Relaxed structures: Ba2Bi2O2Te3

In Ba2Bi2O2Te3, a fraction x of the Bi atoms was replaced by Sb. Every composition used one cell of 9 atoms with 2 of these sites, and the atoms and the lattice relaxed.

Ba2Bi2O2Te3 (C2/m), relaxed in r2SCAN-L (VASP):
{"group": "C2/m", "cell": {"a": 14.672, "b": 4.399, "c": 10.055, "beta": 121.89}, "sites": [["Ba", "4i", 0.1129, 0, 0.406], ["Bi", "4i", 0.187, 0.5, 0.1416], ["O", "4i", 0.1877, 0.5, 0.353], ["Te", "2a", 0, 0, 0], ["Te", "4i", 0.1367, 0.5, 0.7322]]}

Ba2BiSbO2Te3 (Cm), relaxed in r2SCAN-L (VASP):
{"group": "Cm", "cell": {"a": 14.591, "b": 4.376, "c": 10.065, "beta": 122.1}, "sites": [["Ba", "2a", 0.1123, 0, 0.4061], ["Ba", "2a", 0.3911, 0.5, 0.5987], ["Bi", "2a", 0.3135, 0, 0.859], ["O", "2a", 0.1878, 0.5, 0.3464], ["O", "2a", 0.3131, 0, 0.6472], ["Sb", "2a", 0.1874, 0.5, 0.1497], ["Te", "2a", 0.002, 0, 0.0029], ["Te", "2a", 0.1343, 0.5, 0.7226], ["Te", "2a", 0.3583, 0, 0.2674]]}

Ba2Sb2O2Te3 (C2/m), relaxed in PBEsol (our DFT code):
{"group": "C2/m", "cell": {"a": 14.306, "b": 4.291, "c": 9.82, "beta": 121.94}, "sites": [["Ba", "4i", 0.1094, 0, 0.4058], ["O", "4i", 0.1868, 0.5, 0.3473], ["Sb", "4i", 0.1845, 0.5, 0.1422], ["Te", "2a", 0, 0, 0], ["Te", "4i", 0.1395, 0.5, 0.735]]}

Ba2Sb2O2Te3 (C2/m), relaxed in r2SCAN-L (VASP):
{"group": "C2/m", "cell": {"a": 14.499, "b": 4.351, "c": 10.094, "beta": 122.41}, "sites": [["Ba", "4i", 0.108, 0, 0.401], ["O", "4i", 0.1866, 0.5, 0.346], ["Sb", "4i", 0.1867, 0.5, 0.1495], ["Te", "2a", 0, 0, 0], ["Te", "4i", 0.139, 0.5, 0.7225]]}
